Relaxed structures from a DFT study of interstitial H in amorphous InGaZnO4 of low density (4.75 g/cm³)

They can include metastable forms and reference structures, such as a clean host or a free molecule. Learned potentials proposed many of the starting structures, and made any amorphous part.

A periodic cell (Ga24HIn24O96Zn24, charge +1), relaxed in HSE06:
169
Lattice="13.7735 0 0 0 13.7735 0 0 0 13.7735" pbc="T T T"
Ga 13.123 1.57 0.044
O 8.647 8.471 0.038
O 3.47 9.766 0.019
O 2.539 7.027 0.353
O 5.71 7.732 0.428
In 10.054 0.382 0.544
Ga 1.904 10.713 0.547
O 8.58 2.143 0.628
O 5.45 2.768 0.643
O 9.896 5.399 0.612
Zn 4.612 1.037 0.713
Ga 2.51 5.202 0.716
In 10.582 8.983 0.683
Ga 7.499 7.148 0.812
O 2.931 0.22 0.962
O 6.742 10.793 0.98
Zn 6.724 12.636 0.969
O 12.359 4.92 1.347
O 7.256 5.346 1.482
In 4.037 7.66 1.66
O 13.238 2.094 1.793
O 8.454 13.361 1.764
Zn 5.58 4.226 1.933
O 3.991 5.323 1.894
O 5.761 0.225 2.115
O 1.45 4.567 2.144
Ga 10.91 5.827 2.086
O 2.245 11.348 2.237
In 7.478 1.428 2.308
Ga 13.523 3.882 2.311
O 11.069 7.631 2.276
O 9.902 10.19 2.322
O 11.111 13.457 2.254
Zn 7.69 9.965 2.396
O 7.69 8.012 2.595
O 4.736 9.462 2.816
In 2.287 13.548 2.852
Zn 12.614 0.627 3.028
In 9.723 12.142 3.082
O 6.996 3.218 3.153
Zn 8.101 4.867 3.233
Ga 3.621 10.825 3.305
O 10.015 5.048 3.522
O 3.16 7.383 3.501
Zn 10.093 8.598 3.522
O 3.576 1.367 3.689
In 2.607 5.415 3.684
Ga 5.074 0.299 3.833
O 0.513 13.717 3.757
O 12.98 4.073 4.042
O 8.014 11.107 4.033
O 3.99 12.555 3.967
Ga 7.524 7.573 4.392
O 6.767 0.618 4.51
O 9.528 2.227 4.525
O 6.962 5.877 4.507
In 11.063 3.656 4.655
O 3.957 4.13 4.651
In 4.371 8.553 4.721
O 12.134 1.212 4.878
Zn 7.648 2.465 4.946
O 9.087 8.331 5.044
O 9.664 13.025 4.999
Ga 3.227 2.505 5.128
O 3.241 10.244 5.058
Zn 7.692 12.832 5.129
Ga 10.427 0.827 5.407
O 1.447 5.713 5.388
O 1.43 2.55 5.494
O 6.455 8.707 5.537
In 0.316 0.757 5.716
In 5.518 4.961 5.745
In 8.199 10.035 5.905
Zn 3.174 11.908 5.948
In 0.207 4.198 6
O 4.445 7.013 6.063
O 6.676 3.343 6.203
O 1.892 13.324 6.403
O 4.102 1.627 6.48
O 11.935 3.843 6.532
Zn 2.706 6.385 6.638
O 7.292 11.78 6.688
O 10.299 1.399 7.18
Zn 5.795 2.094 7.306
In 5.884 7.742 7.433
O 4.308 12.693 7.381
Ga 3.146 0.39 7.469
O 13.368 1.514 7.586
O 6.088 5.578 7.645
O 6.926 0.572 7.733
Ga 11.764 2.419 7.719
O 3.575 4.816 7.652
O 9.303 9.93 7.666
Ga 6.076 12.71 7.794
O 0.696 4.279 8.149
Zn 8.762 0.817 8.168
O 7.738 7.492 8.278
O 2.209 7.12 8.389
Zn 0.958 2.243 8.785
Ga 2.173 5.195 8.897
Ga 7.445 5.782 8.885
O 5.009 8.924 8.859
In 8.586 11.393 8.88
O 2.548 1.177 8.978
Ga 4.894 4.625 9.027
O 5.752 2.976 9.059
Zn 9.086 8.544 9.066
O 12.671 6.798 9.208
O 6.568 11.782 9.268
O 9.486 13.112 9.301
O 11.524 3.146 9.426
O 8.881 4.982 9.51
Zn 3.459 8.14 9.624
In 0.597 7.837 9.724
In 13.165 4.811 9.849
O 8.54 1.734 10.047
O 3.367 4.413 10.147
O 6.026 5.717 10.13
Zn 9.695 3.401 10.186
In 6.109 10.033 10.246
Ga 6.626 1.945 10.263
O 8.282 9.932 10.364
O 5.519 0.463 10.476
O 0.377 2.93 10.533
O 1.247 5.87 10.521
Zn 3.585 1.096 10.559
O 2.035 9.038 10.586
O 9.594 7.583 10.748
Ga 9.596 0.298 10.832
O 11.43 0.507 11
Zn 12.427 2.17 10.954
In 11.626 7.391 11.007
O 13.012 8.963 10.981
Zn 8.944 5.794 11.311
O 3.691 7.124 11.413
O 12.028 5.423 11.469
Ga 2.876 5.408 11.623
O 6.337 8.613 11.785
Ga 5.124 12.98 11.811
O 3.279 13.258 11.823
H 11.66 0.224 11.92
Zn 8.384 8.703 11.92
O 5.426 11.191 11.858
Zn 1.65 2.815 12.05
O 6.649 2.761 11.952
In 5.692 6.59 12.018
O 3.554 2.238 12.122
O 9.58 4.043 12.071
O 8.98 0.091 12.522
In 2.399 8.409 12.534
Ga 4.968 3.244 12.678
O 4.51 4.998 12.713
O 12.179 2.737 12.817
O 7.597 6.072 12.753
Ga 12.967 9.29 12.786
O 0.879 1.211 12.89
Zn 7.433 1.253 12.94
O 1.859 4.537 12.936
O 11.745 7.915 13.111
Ga 2.078 13.62 13.143
In 11.431 4.595 13.198
O 5.977 13.745 13.287
In 5.577 9.788 13.437
O 12.011 0.082 13.522
O 0.837 9.368 13.596
O 11.907 10.548 13.642
O 0.994 12.171 13.617
In 8.278 4.222 13.719
Zn 12.831 12.159 13.747

A periodic cell (Ga24HIn24O96Zn24, charge +1), relaxed in r2SCAN:
169
Lattice="13.7735 0 0 0 13.7735 0 0 0 13.7735" pbc="T T T"
O 8.639 8.455 0.018
O 3.481 9.771 0.113
Ga 13.148 1.537 0.204
O 0.91 12.268 0.156
O 11.972 0.132 0.32
O 2.556 7.032 0.338
O 8.633 2.196 0.428
O 5.722 7.741 0.409
O 5.414 2.795 0.576
O 9.878 5.409 0.609
Ga 1.888 10.772 0.626
Ga 2.59 5.196 0.678
In 10.587 8.935 0.688
Ga 7.51 7.149 0.824
Zn 12.58 12.113 0.797
Zn 4.781 1.012 0.893
O 3.047 0.27 1.024
O 6.799 10.873 1.001
Zn 7.054 12.722 1.002
O 12.374 4.878 1.327
O 7.246 5.35 1.492
In 4.038 7.721 1.648
O 8.821 13.38 1.749
O 13.34 2.093 1.933
Zn 5.607 4.177 1.922
O 4.049 5.343 1.892
O 1.511 4.575 2.116
Ga 10.921 5.769 2.092
O 6.154 0.364 2.206
In 8.056 1.452 2.349
Ga 13.587 3.9 2.313
O 11.086 7.566 2.292
O 9.832 10.071 2.32
O 2.349 11.337 2.319
Zn 7.712 9.969 2.398
O 7.683 7.998 2.591
O 11.938 12.498 2.623
O 4.867 9.445 2.819
In 2.387 13.52 2.886
Zn 12.707 0.438 2.97
In 9.966 12.057 2.978
O 7.065 3.147 3.084
Zn 8.106 4.827 3.223
Ga 3.795 10.847 3.3
O 10.019 4.92 3.488
O 3.163 7.431 3.509
Zn 10.085 8.514 3.524
O 3.722 1.363 3.699
In 2.651 5.439 3.652
O 0.636 0.002 3.807
Ga 5.264 0.325 3.819
O 4.166 12.58 3.92
O 12.992 4.206 4.01
O 8.025 11.067 4.042
O 9.427 2.051 4.23
Ga 7.531 7.552 4.383
In 11.122 3.479 4.518
O 6.974 5.851 4.5
O 3.998 4.149 4.631
O 12.079 1.321 4.721
In 4.422 8.552 4.728
O 6.709 0.575 4.899
Zn 7.567 2.411 4.904
O 9.729 12.94 4.911
Ga 3.229 2.514 5.041
Zn 7.756 12.761 5.038
O 9.099 8.265 5.058
O 3.386 10.306 5.073
Ga 10.406 0.771 5.277
O 1.429 2.629 5.411
O 1.442 5.751 5.351
O 6.465 8.676 5.554
In 0.334 0.827 5.681
In 5.55 4.97 5.75
In 8.241 10.016 5.887
Zn 3.253 12.006 5.887
In 0.165 4.247 5.954
O 4.415 6.984 6.096
O 6.758 3.376 6.23
O 11.896 3.831 6.446
O 1.955 13.409 6.351
O 3.947 1.934 6.644
Zn 2.611 6.521 6.569
O 7.394 11.825 6.737
O 10.223 1.47 7.004
Zn 5.791 2.103 7.242
O 4.343 12.831 7.314
H 3.339 3.697 7.351
Ga 3.133 0.48 7.487
O 13.308 1.513 7.532
In 5.867 7.761 7.454
O 3.494 4.639 7.563
Ga 11.697 2.442 7.652
O 5.966 5.556 7.736
O 9.319 9.866 7.656
Ga 6.094 12.741 7.776
O 6.839 0.643 7.914
Zn 8.715 0.885 8.016
O 0.661 4.256 8.141
O 7.729 7.458 8.26
O 2.255 7.067 8.375
Zn 0.829 2.189 8.832
In 8.563 11.39 8.796
Ga 2.072 5.232 8.908
Ga 7.437 5.769 8.904
O 4.98 8.95 8.861
O 2.435 1.159 9.015
O 5.607 2.925 9.032
Ga 4.945 4.615 9.142
Zn 9.072 8.528 9.068
O 9.486 13.144 9.099
O 12.64 6.816 9.212
O 6.542 11.8 9.261
O 11.486 3.156 9.362
O 8.897 4.966 9.475
Zn 3.466 8.149 9.649
In 13.048 4.784 9.804
In 0.556 7.861 9.772
O 8.419 1.78 9.885
O 3.35 4.55 10.085
Ga 6.527 1.852 10.176
Zn 9.646 3.341 10.166
O 6.076 5.686 10.22
O 8.277 9.938 10.338
In 6.096 10.067 10.262
O 5.403 0.409 10.529
O 1.176 5.866 10.522
Zn 3.474 1.02 10.598
O 0.228 2.887 10.58
O 2.027 9.055 10.563
Ga 9.367 0.281 10.653
O 9.572 7.573 10.744
Zn 12.318 2.087 11.009
O 12.989 9.016 10.996
In 11.613 7.41 11.053
O 10.974 0.834 11.267
Zn 8.937 5.778 11.283
O 3.665 7.151 11.411
O 12.004 5.407 11.472
Ga 2.812 5.447 11.631
O 6.328 8.636 11.788
O 6.541 2.754 11.853
Zn 8.368 8.714 11.908
O 5.348 11.185 11.875
Ga 5.042 12.974 11.918
O 3.189 13.255 11.932
O 3.447 2.329 11.996
O 9.571 4.023 12.035
Zn 1.565 2.833 12.068
In 5.659 6.621 12.085
O 8.644 0.055 12.32
Ga 4.886 3.236 12.627
In 2.407 8.472 12.556
O 4.423 5.01 12.725
O 7.592 6.076 12.737
Ga 12.955 9.392 12.807
Zn 7.249 1.283 12.923
O 1.785 4.569 12.932
O 0.86 1.255 12.975
O 11.956 2.594 13.017
O 11.802 7.913 13.119
In 11.41 4.589 13.205
In 10.283 0.986 13.311
Ga 2.028 13.63 13.298
O 5.932 13.686 13.392
In 5.61 9.843 13.483
O 0.852 9.447 13.581
In 8.232 4.25 13.681
O 11.882 10.537 13.76

A periodic cell (Ga24HIn24O96Zn24, charge +1), relaxed in HSE06:
169
Lattice="13.7735 0 0 0 13.7735 0 0 0 13.7735" pbc="T T T"
O 8.659 8.444 0.021
O 3.469 9.812 0.073
O 0.902 12.263 0.123
Ga 13.139 1.536 0.209
O 11.947 0.149 0.287
O 8.636 2.203 0.427
O 2.556 7.058 0.359
O 5.715 7.748 0.415
O 5.377 2.791 0.563
O 9.908 5.397 0.61
Ga 1.873 10.776 0.612
Ga 2.542 5.227 0.706
In 10.598 8.928 0.694
Ga 7.502 7.162 0.821
Zn 12.537 12.123 0.77
Zn 4.759 1.003 0.874
O 3.018 0.272 1.03
O 6.788 10.85 0.998
Zn 7.025 12.703 1.015
O 12.386 4.879 1.332
O 7.258 5.35 1.475
In 4.053 7.685 1.666
O 8.773 13.363 1.812
O 13.334 2.09 1.933
Zn 5.609 4.19 1.869
O 4.029 5.337 1.885
O 1.49 4.592 2.141
Ga 10.937 5.771 2.098
O 6.115 0.36 2.191
In 8.02 1.436 2.329
Ga 13.574 3.89 2.33
O 11.099 7.566 2.294
O 9.861 10.077 2.322
O 2.314 11.337 2.311
Zn 7.746 9.968 2.385
O 7.668 7.998 2.588
O 11.921 12.517 2.603
O 4.809 9.437 2.821
In 2.385 13.519 2.891
Zn 12.72 0.433 3.008
In 9.97 12.062 2.995
O 7.097 3.135 3.066
Zn 8.113 4.826 3.217
Ga 3.74 10.834 3.304
O 10.032 4.927 3.488
O 3.194 7.395 3.525
Zn 10.134 8.538 3.542
O 3.715 1.348 3.727
In 2.643 5.427 3.671
O 0.656 0.008 3.83
Ga 5.25 0.304 3.812
O 4.142 12.564 3.911
O 12.983 4.182 4.026
O 8.063 11.05 4.048
O 9.461 2.073 4.279
Ga 7.54 7.554 4.376
In 11.11 3.495 4.543
O 6.978 5.855 4.493
O 3.981 4.149 4.657
In 4.42 8.556 4.73
O 6.725 0.554 4.843
O 12.102 1.299 4.758
Zn 7.572 2.391 4.894
O 9.748 12.95 4.918
O 9.105 8.264 5.047
Zn 7.779 12.749 5.043
Ga 3.228 2.505 5.062
O 3.354 10.286 5.076
Ga 10.424 0.775 5.303
O 1.428 2.622 5.437
O 1.434 5.744 5.36
O 6.467 8.67 5.548
In 0.337 0.821 5.703
In 5.559 4.973 5.732
In 8.246 10.004 5.882
Zn 3.22 11.976 5.915
In 0.167 4.241 5.962
O 4.414 7.007 6.106
O 6.728 3.363 6.196
O 1.931 13.386 6.383
O 11.904 3.829 6.453
Zn 2.605 6.536 6.57
O 3.94 1.909 6.657
O 7.385 11.799 6.724
O 10.24 1.454 7.035
Zn 5.788 2.104 7.25
O 4.336 12.808 7.319
H 3.326 3.726 7.351
Ga 3.127 0.456 7.495
O 13.312 1.515 7.547
In 5.869 7.762 7.45
O 3.49 4.657 7.571
O 9.324 9.871 7.643
Ga 11.706 2.442 7.663
O 5.97 5.555 7.71
Ga 6.093 12.722 7.763
O 6.843 0.62 7.865
Zn 8.717 0.861 8.032
O 0.665 4.272 8.151
O 7.739 7.449 8.218
O 2.236 7.084 8.376
Zn 0.838 2.189 8.844
In 8.559 11.371 8.788
Ga 2.07 5.253 8.916
Ga 7.442 5.769 8.87
O 5.002 8.929 8.879
O 2.433 1.138 9.019
O 5.627 2.941 9.035
Zn 9.076 8.516 9.049
Ga 4.952 4.627 9.13
O 9.472 13.115 9.12
O 12.648 6.816 9.226
O 6.546 11.774 9.239
O 11.497 3.175 9.363
O 8.879 4.955 9.466
Zn 3.453 8.165 9.65
In 13.062 4.796 9.812
In 0.551 7.865 9.78
O 8.409 1.763 9.889
O 3.365 4.591 10.076
Ga 6.522 1.86 10.186
Zn 9.643 3.337 10.158
O 6.082 5.723 10.183
O 8.271 9.921 10.319
In 6.104 10.064 10.269
O 5.41 0.407 10.527
O 1.186 5.881 10.529
Zn 3.475 1.008 10.601
O 0.237 2.904 10.584
O 2.013 9.05 10.574
Ga 9.366 0.27 10.657
O 9.587 7.568 10.735
Zn 12.325 2.106 11.001
O 12.975 9.017 10.99
In 11.617 7.409 11.056
O 10.963 0.87 11.243
Zn 8.935 5.774 11.267
O 3.673 7.176 11.431
O 12.029 5.417 11.484
Ga 2.843 5.465 11.635
O 6.336 8.647 11.805
O 6.537 2.742 11.856
Zn 8.38 8.708 11.906
O 5.357 11.185 11.868
Ga 5.045 12.97 11.913
O 3.197 13.264 11.946
O 3.448 2.352 11.965
O 9.585 4.03 12.034
Zn 1.569 2.847 12.083
In 5.678 6.631 12.058
O 8.668 0.066 12.33
Ga 4.885 3.243 12.614
In 2.41 8.485 12.563
O 4.468 5.022 12.682
O 7.596 6.076 12.73
Ga 12.95 9.395 12.798
Zn 7.252 1.277 12.924
O 1.821 4.589 12.936
O 0.858 1.267 12.99
O 11.959 2.608 13.02
O 11.802 7.92 13.114
In 11.434 4.603 13.206
In 10.292 1.039 13.275
Ga 2.014 13.63 13.296
O 5.934 13.68 13.384
In 5.59 9.846 13.481
O 0.844 9.442 13.574
In 8.27 4.268 13.681
O 11.867 10.53 13.744

A periodic cell (Ga24HIn24O96Zn24, charge -1), relaxed in r2SCAN:
169
Lattice="13.7735 0 0 0 13.7735 0 0 0 13.7735" pbc="T T T"
O 8.543 8.348 0.017
O 0.94 12.263 0.029
O 3.396 9.811 0.112
Ga 13.191 1.484 0.203
O 11.809 0.274 0.265
O 8.557 2.263 0.522
O 9.899 5.393 0.474
O 2.521 7.073 0.481
O 5.67 7.749 0.484
O 5.311 2.825 0.636
Ga 1.798 10.783 0.624
Ga 2.611 5.216 0.698
In 10.479 8.92 0.652
Zn 12.106 12.199 0.697
Zn 4.723 1.042 0.916
O 3.041 0.202 1.035
Ga 7.42 7.22 1.006
O 6.727 10.86 1.084
Zn 6.944 12.719 1.105
O 12.363 4.86 1.326
O 7.278 5.381 1.403
In 4.032 7.69 1.795
O 13.359 2.069 1.937
O 4.054 5.356 1.938
O 8.65 13.319 1.938
Zn 5.621 4.19 1.961
Ga 10.867 5.747 2.011
O 1.508 4.586 2.136
O 6.038 0.383 2.231
O 10.998 7.546 2.232
Ga 13.584 3.886 2.316
O 9.773 10.071 2.297
In 7.976 1.446 2.381
O 2.244 11.3 2.352
Zn 7.624 10.001 2.517
O 11.791 12.56 2.582
O 7.652 8.029 2.707
O 4.822 9.446 2.889
In 2.348 13.502 2.901
Zn 12.662 0.445 2.987
O 7.028 3.168 3.1
In 9.865 12.041 3.086
Zn 8.071 4.827 3.212
Ga 3.676 10.789 3.35
O 9.999 4.904 3.424
Zn 10.011 8.501 3.484
O 3.66 1.33 3.737
In 2.639 5.414 3.703
O 3.311 7.367 3.711
O 0.584 13.729 3.824
Ga 5.202 0.294 3.867
O 13.009 4.2 4.022
O 4.101 12.532 3.957
O 8.072 11.043 4.14
O 9.414 2.092 4.296
In 11.111 3.528 4.547
O 6.907 5.824 4.481
Ga 7.537 7.506 4.517
O 3.972 4.109 4.644
O 12.067 1.328 4.74
O 6.73 0.522 4.834
Zn 7.534 2.382 4.926
In 4.538 8.589 4.912
O 9.726 12.955 5.023
Ga 3.249 2.486 5.131
O 9.161 8.211 5.087
O 3.315 10.253 5.127
Zn 7.756 12.736 5.162
Ga 10.39 0.807 5.32
O 1.434 2.598 5.436
O 1.509 5.769 5.44
O 6.547 8.693 5.6
In 0.33 0.81 5.695
In 5.446 4.984 5.825
Zn 3.222 11.956 5.929
In 0.223 4.252 5.974
In 8.26 9.937 5.976
O 6.601 3.298 6.17
O 4.577 7.07 6.317
H 9.114 4.995 6.438
O 1.909 13.342 6.399
O 11.945 3.848 6.455
O 4.027 1.709 6.591
Zn 2.77 6.494 6.652
O 7.358 11.751 6.816
O 10.244 1.498 7.054
Zn 5.737 2.146 7.379
O 4.306 12.705 7.405
Ga 3.13 0.392 7.512
O 13.344 1.518 7.549
O 6.381 5.402 7.644
Ga 11.738 2.456 7.662
O 3.752 4.907 7.655
Ga 8.289 5.45 7.657
O 9.414 9.938 7.697
O 6.842 0.622 7.82
Ga 6.076 12.733 7.819
O 8.061 7.333 7.905
In 5.993 7.472 7.937
Zn 8.697 0.913 8.034
O 0.787 4.253 8.127
O 2.208 7.14 8.423
Zn 0.947 2.246 8.771
In 8.528 11.395 8.843
Ga 2.261 5.21 8.863
O 4.99 8.961 8.944
O 2.483 1.13 9.03
Zn 9.086 8.515 8.992
O 5.685 3.018 9.137
Ga 5.085 4.755 9.073
O 9.472 13.147 9.104
O 12.612 6.78 9.186
O 11.573 3.209 9.35
O 8.763 4.802 9.303
O 6.529 11.878 9.362
Zn 3.411 8.193 9.696
In 13.146 4.784 9.783
In 0.528 7.822 9.771
O 8.468 1.832 9.869
O 5.924 6.203 10.019
O 3.466 4.552 10.144
Zn 9.758 3.459 10.214
Ga 6.632 1.989 10.286
O 8.19 9.855 10.295
In 6.05 10.123 10.332
O 0.348 2.89 10.543
O 1.203 5.823 10.487
Zn 7.96 5.957 10.536
Ga 9.432 0.336 10.63
O 5.502 0.536 10.595
Zn 3.557 1.119 10.59
O 9.424 7.483 10.63
O 1.946 9.061 10.631
Zn 12.457 2.068 10.926
In 11.467 7.336 10.987
O 12.881 8.953 10.955
O 11.086 0.855 11.156
O 11.971 5.369 11.4
O 3.55 7.173 11.493
Ga 2.775 5.422 11.617
Zn 8.286 8.545 11.88
O 6.253 8.686 11.879
Ga 5.105 13.049 11.926
O 3.261 13.316 11.886
O 3.474 2.357 12.042
O 6.607 2.877 11.975
O 5.373 11.253 11.953
Zn 1.579 2.836 12.106
In 5.534 6.689 12.123
O 9.745 3.464 12.174
O 8.728 0.215 12.306
O 7.477 5.927 12.404
In 2.308 8.457 12.634
Ga 4.887 3.29 12.683
O 4.376 5.052 12.803
Ga 12.852 9.379 12.753
O 12.241 2.669 12.926
O 0.916 1.229 12.986
Zn 7.285 1.306 13.008
O 1.761 4.592 12.967
In 10.304 1.454 13.1
O 11.675 7.916 13.058
In 11.475 4.579 13.158
Ga 2.082 13.596 13.255
O 5.957 13.73 13.431
In 8.246 4.299 13.476
In 5.521 9.874 13.549
O 0.721 9.43 13.611
O 11.737 10.543 13.667

A periodic cell (Ga24HIn24O96Zn24, charge -1), relaxed in HSE06:
169
Lattice="13.7735 0 0 0 13.7735 0 0 0 13.7735" pbc="T T T"
O 0.918 12.248 0.009
O 3.38 9.842 0.062
O 11.786 0.288 0.248
Ga 13.165 1.494 0.239
O 8.528 2.271 0.479
O 9.911 5.388 0.487
O 2.5 7.096 0.521
O 5.656 7.747 0.483
O 5.336 2.806 0.601
In 10.486 8.952 0.639
Ga 1.782 10.779 0.611
Zn 12.112 12.214 0.677
Ga 2.509 5.246 0.763
Zn 4.688 1.032 0.856
O 3.005 0.208 1.028
Ga 7.42 7.246 0.981
O 6.713 10.83 1.062
Zn 6.923 12.687 1.058
O 12.353 4.868 1.356
O 7.267 5.4 1.365
In 4.041 7.648 1.816
Zn 5.613 4.214 1.877
O 4.005 5.329 1.929
O 8.606 13.339 1.924
O 13.341 2.07 1.969
Ga 10.877 5.798 2.01
O 5.964 0.34 2.187
O 1.443 4.616 2.2
O 11.034 7.593 2.212
In 7.831 1.428 2.274
O 9.798 10.115 2.277
O 2.23 11.298 2.335
Ga 13.529 3.877 2.379
Zn 7.679 10.023 2.488
O 11.792 12.57 2.563
O 7.678 8.043 2.665
O 4.75 9.423 2.873
In 2.365 13.5 2.897
Zn 12.7 0.415 3.063
O 7.076 3.171 3.056
In 9.869 12.1 3.07
Zn 8.068 4.858 3.171
O 9.984 5.034 3.447
Ga 3.636 10.776 3.353
Zn 10.073 8.559 3.482
In 2.619 5.399 3.746
O 3.368 7.309 3.741
O 3.663 1.328 3.751
Ga 5.19 0.283 3.854
O 0.643 13.713 3.853
O 4.088 12.519 3.956
O 12.962 4.199 4.083
O 8.121 11.081 4.114
O 9.536 2.231 4.458
O 6.918 5.854 4.455
Ga 7.556 7.535 4.467
O 6.764 0.548 4.734
In 11.037 3.719 4.666
O 3.952 4.117 4.687
O 12.172 1.214 4.838
Zn 7.607 2.401 4.887
In 4.543 8.589 4.916
O 9.73 13.052 4.977
Ga 3.249 2.477 5.15
O 9.172 8.242 5.054
O 3.299 10.233 5.128
Zn 7.788 12.775 5.151
Ga 10.467 0.856 5.372
O 1.435 2.586 5.463
O 1.5 5.762 5.474
O 6.556 8.75 5.469
In 0.346 0.783 5.736
In 5.477 5.003 5.784
In 8.246 9.957 5.93
In 0.235 4.233 6.016
Zn 3.197 11.927 5.954
O 6.571 3.284 6.083
O 4.611 7.09 6.344
H 9.1 4.998 6.419
O 11.961 3.871 6.527
O 1.893 13.306 6.455
O 4.021 1.679 6.597
Zn 2.787 6.502 6.673
O 7.368 11.762 6.779
O 10.301 1.463 7.133
Zn 5.761 2.131 7.322
O 4.316 12.689 7.402
Ga 3.133 0.368 7.53
O 13.375 1.534 7.593
O 6.367 5.346 7.63
Ga 11.772 2.452 7.713
O 3.727 4.94 7.686
Ga 8.266 5.431 7.652
O 9.385 9.922 7.656
O 6.865 0.603 7.782
Ga 6.088 12.719 7.801
O 8.009 7.303 7.916
In 5.949 7.39 8.034
Zn 8.725 0.87 8.055
O 0.787 4.266 8.164
O 2.189 7.16 8.438
Zn 0.966 2.252 8.813
In 8.534 11.365 8.82
Ga 2.249 5.234 8.895
O 2.49 1.114 9.039
Zn 9.081 8.493 8.951
O 4.993 8.938 8.984
O 5.674 2.979 9.097
Ga 5.056 4.705 9.066
O 9.476 13.096 9.133
O 12.617 6.766 9.212
O 8.764 4.771 9.282
O 6.545 11.837 9.322
O 11.592 3.221 9.391
Zn 3.381 8.219 9.714
In 13.162 4.788 9.824
In 0.517 7.821 9.782
O 8.458 1.784 9.879
O 5.911 6.173 9.992
Ga 6.61 1.944 10.242
Zn 9.748 3.423 10.208
O 3.456 4.54 10.157
O 8.193 9.838 10.269
In 6.065 10.114 10.331
O 1.219 5.84 10.516
Zn 7.995 5.943 10.519
Ga 9.443 0.299 10.643
O 5.485 0.492 10.566
Zn 3.546 1.096 10.606
O 0.358 2.902 10.58
O 9.443 7.477 10.602
O 1.917 9.052 10.66
O 12.862 8.961 10.937
Zn 12.463 2.078 10.957
In 11.473 7.335 10.995
O 11.077 0.87 11.156
O 12.023 5.398 11.455
O 3.558 7.186 11.524
Ga 2.814 5.427 11.64
O 6.586 2.836 11.914
Zn 8.309 8.551 11.859
O 6.269 8.68 11.881
O 5.372 11.234 11.936
Ga 5.084 13.024 11.912
O 3.244 13.301 11.903
O 3.474 2.342 12.055
Zn 1.584 2.835 12.145
In 5.556 6.689 12.092
O 9.753 3.477 12.174
O 8.745 0.191 12.315
O 7.488 5.908 12.373
Ga 4.899 3.283 12.65
In 2.3 8.456 12.65
O 4.441 5.046 12.743
Ga 12.844 9.396 12.731
Zn 7.283 1.295 12.944
O 0.89 1.236 13.022
O 12.224 2.678 12.956
O 1.801 4.601 12.99
O 11.662 7.945 13.043
In 10.295 1.459 13.091
In 11.483 4.583 13.178
Ga 2.045 13.59 13.256
O 5.953 13.721 13.394
In 8.271 4.315 13.469
In 5.495 9.859 13.537
O 0.706 9.423 13.603
O 11.728 10.562 13.635
O 8.568 8.344 13.767
